Relaxed structures: Fm-3m Cu(111) on Fm-3m TiC(100)

9 cells of Cu(111) on 5 of TiC(100), with [1-21] along [001]; the film is strained by −1.0% and −4.8% in the plane and +1.8% along its normal. The learned potential PET-MAD placed the film on the substrate, for up to three pairs of terminations. DFT then relaxed up to 6 Å on each side of the interface, with the rest of the substrate held and the rest of the film rigid, and the same atoms of each slab alone.

The interface (C30Cu54Ti30), relaxed in r2SCAN+rVV10:
114
Lattice="3.0589 3.0589 0 -9.1767 6.1178 0 0 0 38.4" pbc="T T F"
C -3.06 3.059 7.493
C -0.001 3.059 7.493
C 3.058 3.059 7.493
C -6.119 6.118 7.493
C -3.06 6.118 7.493
Ti -1.531 1.53 7.593
Ti 1.528 1.53 7.593
Ti -4.59 4.589 7.593
Ti -1.531 4.589 7.593
Ti -4.59 7.648 7.593
Ti -0.001 0.002 9.682
C -1.531 1.529 9.666
C 1.528 1.529 9.666
Ti -3.06 3.061 9.682
Ti -0.001 3.061 9.682
C -4.59 4.588 9.666
C -1.531 4.588 9.666
Ti -6.119 6.12 9.682
Ti -3.06 6.12 9.682
C -4.59 7.647 9.666
Ti -1.53 1.532 11.827
Ti 1.528 1.532 11.827
C -3.059 3.058 11.819
C 0 3.058 11.819
C 3.059 3.058 11.819
Ti -4.589 4.591 11.827
Ti -1.53 4.591 11.827
C -6.118 6.117 11.819
C -3.059 6.117 11.819
Ti -4.589 7.649 11.827
C -1.531 1.532 13.993
C 1.529 1.529 13.993
Ti -3.058 3.057 13.971
Ti -0.003 3.061 13.978
C -4.59 4.589 14.002
C -1.53 4.588 13.984
Ti -6.121 6.12 13.972
Ti -3.06 6.118 13.977
C -4.59 7.649 13.984
Ti -6.117 9.175 13.978
Ti -1.528 1.526 16.116
Ti 1.526 1.533 16.117
C -3.067 3.063 16.138
Ti -4.59 4.588 16.099
Ti -1.535 4.592 16.121
C -6.114 6.111 16.139
Ti -4.585 7.642 16.122
C 0.003 3.054 16.155
C 3.053 3.062 16.155
C -3.061 6.117 16.169
Ti -3.062 3.057 18.183
Ti -0.002 3.058 18.232
Ti 3.057 3.057 18.23
Ti -6.12 6.115 18.186
C -1.535 1.541 18.349
C -1.529 4.585 18.279
Ti -3.063 6.113 18.269
C -7.64 7.639 18.346
C -4.59 7.651 18.281
C -4.588 4.588 18.48
Cu -1.916 2.027 20.326
Cu -1.345 4.495 20.258
Cu -7.159 7.276 20.322
Cu -4.695 7.842 20.26
Cu -3.709 3.848 20.548
Cu -5.347 5.48 20.56
Cu -0.257 0.421 20.821
Cu 0.405 2.812 20.826
Cu -2.986 6.205 20.871
Cu -3.434 2.335 22.466
Cu -6.851 5.751 22.474
Cu -1.083 3.039 22.644
Cu -6.147 8.103 22.636
Cu -2.734 4.723 22.721
Cu -4.462 6.451 22.727
Cu 0.687 1.362 22.805
Cu 1.354 3.756 22.806
Cu -5.089 4.096 22.802
Cu -0.75 1.674 24.828
Cu 1.636 2.345 24.829
Cu -2.473 3.335 24.757
Cu -0.099 4.042 24.764
Cu -6.542 4.386 24.784
Cu -4.144 5.07 24.828
Cu -1.772 5.728 24.787
Cu -8.234 6.053 24.77
Cu -5.879 6.742 24.755
Cu -2.154 1.97 26.89
Cu 0.225 2.649 26.89
Cu 2.604 3.329 26.89
Cu -3.854 3.669 26.89
Cu -1.475 4.349 26.89
Cu -5.553 5.368 26.89
Cu -3.174 6.048 26.89
Cu -7.253 7.068 26.89
Cu -4.873 7.747 26.89
Cu 0.541 1.266 28.953
Cu -1.158 2.965 28.953
Cu 1.221 3.645 28.953
Cu -5.236 3.985 28.953
Cu -2.857 4.665 28.953
Cu -0.478 5.345 28.953
Cu -6.936 5.684 28.953
Cu -4.557 6.364 28.953
Cu -6.256 8.063 28.953
Cu -0.837 1.586 31.021
Cu 1.542 2.266 31.021
Cu -2.537 3.286 31.021
Cu -0.158 3.965 31.021
Cu -4.236 4.985 31.021
Cu -1.857 5.665 31.021
Cu -8.315 6.005 31.021
Cu -5.936 6.684 31.021
Cu -3.557 7.364 31.021

The strained slab of Fm-3m Cu(111) alone (Cu54), relaxed in r2SCAN+rVV10:
54
Lattice="3.0589 3.0589 0 -9.1767 6.1178 0 0 0 24" pbc="T T F"
Cu -0.324 0.354 6.762
Cu -2.023 2.053 6.762
Cu 0.356 2.733 6.762
Cu -3.723 3.752 6.761
Cu -1.344 4.432 6.761
Cu -5.422 5.451 6.761
Cu -3.043 6.131 6.761
Cu -7.121 7.151 6.762
Cu -4.742 7.831 6.762
Cu 0.67 1.35 8.849
Cu -3.408 2.369 8.849
Cu -1.029 3.049 8.849
Cu 1.35 3.729 8.849
Cu -5.108 4.068 8.848
Cu -2.729 4.748 8.849
Cu -6.807 5.768 8.849
Cu -4.428 6.448 8.848
Cu -6.127 8.147 8.849
Cu -0.747 1.659 10.94
Cu 1.633 2.339 10.94
Cu -2.446 3.358 10.94
Cu -0.067 4.038 10.94
Cu -6.525 4.378 10.94
Cu -4.146 5.058 10.939
Cu -1.766 5.737 10.94
Cu -8.224 6.078 10.94
Cu -5.845 6.757 10.94
Cu -2.134 1.968 13.038
Cu 0.245 2.648 13.038
Cu 2.624 3.327 13.038
Cu -3.834 3.667 13.038
Cu -1.455 4.347 13.038
Cu -5.533 5.367 13.038
Cu -3.154 6.046 13.038
Cu -7.232 7.066 13.038
Cu -4.853 7.746 13.038
Cu 0.562 1.264 15.1
Cu -1.138 2.964 15.1
Cu 1.241 3.643 15.1
Cu -5.216 3.983 15.1
Cu -2.837 4.663 15.1
Cu -0.458 5.343 15.1
Cu -6.916 5.683 15.1
Cu -4.537 6.362 15.1
Cu -6.236 8.062 15.1
Cu -0.817 1.584 17.169
Cu 1.562 2.264 17.169
Cu -2.517 3.284 17.169
Cu -0.138 3.963 17.169
Cu -4.216 4.983 17.169
Cu -1.837 5.663 17.169
Cu -8.295 6.003 17.169
Cu -5.916 6.683 17.169
Cu -3.536 7.362 17.169
